Relaxed point defects in Cs3SbO4 (Pnma)

Each is one defect in a periodic cell, named by the atoms that it adds and removes. Nearby atoms may have rearranged, and its site needn't be the most stable one. Unless it was free, the lattice is the bulk crystal's, which may come from another functional.

One O vacancy (Cs24O31Sb8), relaxed in r2SCAN+rVV10:
63
Lattice="0 9.1444 -6.7944 0 9.1444 6.7944 12.7683 18.2888 0" pbc="T T T"
Cs 0.962 11.232 -5.799
Cs 10.909 22.9 -4.832
Cs 10.823 27.368 -4.762
Cs 7.356 20.525 -4.414
O 7.776 23.543 -4.241
O 7.833 17.5 -4.09
O 2.989 15.92 -3.993
O 12.682 25.217 -3.83
O 0.071 11.392 -3.035
O 9.773 20.678 -2.854
O 5.024 13.041 -2.558
O 4.916 19.081 -2.621
Cs 5.352 16.063 -2.39
Cs 1.883 9.19 -1.985
Cs 1.857 13.723 -2.026
Sb 11.337 29.746 -1.886
Sb 11.367 20.642 -1.844
Sb 4.967 11.453 -1.548
Sb 4.909 20.628 -1.545
Cs 8.214 13.693 -1.42
Cs 8.22 22.844 -1.375
Cs 8.26 18.382 -1.329
Cs 8.254 27.514 -1.331
Cs 11.697 25.268 -1.108
O 11.358 31.347 -0.896
O 11.354 19.106 -0.751
O 11.541 22.208 -0.802
O 11.326 28.236 -0.758
O 3.402 11.435 -0.494
O 3.353 20.663 -0.473
O 6.457 11.42 -0.384
O 6.411 20.6 -0.393
O 6.294 16.026 0.383
O 9.348 16.003 0.446
O 6.343 25.249 0.362
O 9.384 25.178 0.486
O 1.44 17.472 0.646
O 1.374 8.433 0.902
O 1.398 14.369 0.883
Cs 0.969 11.387 0.982
Cs 4.41 9.074 1.345
Cs 4.519 13.763 1.35
Cs 4.481 18.243 1.305
Cs 4.668 22.93 1.409
Sb 7.798 15.978 1.527
Sb 7.818 25.164 1.542
Sb 1.423 6.66 1.667
Sb 1.421 15.999 1.823
Cs 10.864 22.927 2.046
Cs 11.019 27.325 2.093
Cs 7.359 20.509 2.365
O 7.742 23.538 2.493
O 7.804 17.504 2.635
O 2.962 16.05 2.917
O 0.019 6.776 3.002
O 0.05 11.429 3.741
O 9.781 20.57 3.836
O 4.98 19.077 4.13
O 4.944 13.05 4.204
Cs 5.402 16.061 4.396
Cs 1.859 9.11 4.516
Cs 1.833 13.657 4.661
Cs 11.784 25.191 5.71
